Relaxed structures from a DFT study of the gas-phase ligand exchange TiCl4 + BH3 → TiHCl3 + BH2Cl

They can include metastable forms and fragments. Learned potentials proposed many of the starting structures.

An intermediate (1 B, 4 Cl, 3 H and 1 Ti atoms, singlet), relaxed in ωB97X-D3(BJ):
9
pbc="F F F"
Ti -0.659 0.326 -0.549
Cl -0.701 -0.975 1.575
Cl 0.529 1.291 -2.087
Cl -1.894 1.913 0.251
Cl -1.839 -1.135 -1.625
B 0.939 -0.469 0.79
H 0.858 -0.929 -0.372
H 0.832 0.772 0.671
H 1.936 -0.795 1.346
